Relaxed crystal structures

CsSrSb (P4/nmm), relaxed in HSEsol:
{"group": "P4/nmm", "origin": 2, "cell": {"a": 5.647, "c": 8.745}, "sites": [["Sr", "2a", 0.75, 0.25, 0], ["Sb", "2c", 0.25, 0.25, 0.1951], ["Cs", "2c", 0.25, 0.25, 0.63]]}

CsHgSb (P-6m2), relaxed in HSEsol:
{"group": "P-6m2", "cell": {"a": 4.81, "c": 5.856}, "sites": [["Cs", "1a", 0, 0, 0], ["Hg", "1d", "1/3", "2/3", 0.5], ["Sb", "1f", "2/3", "1/3", 0.5]]}
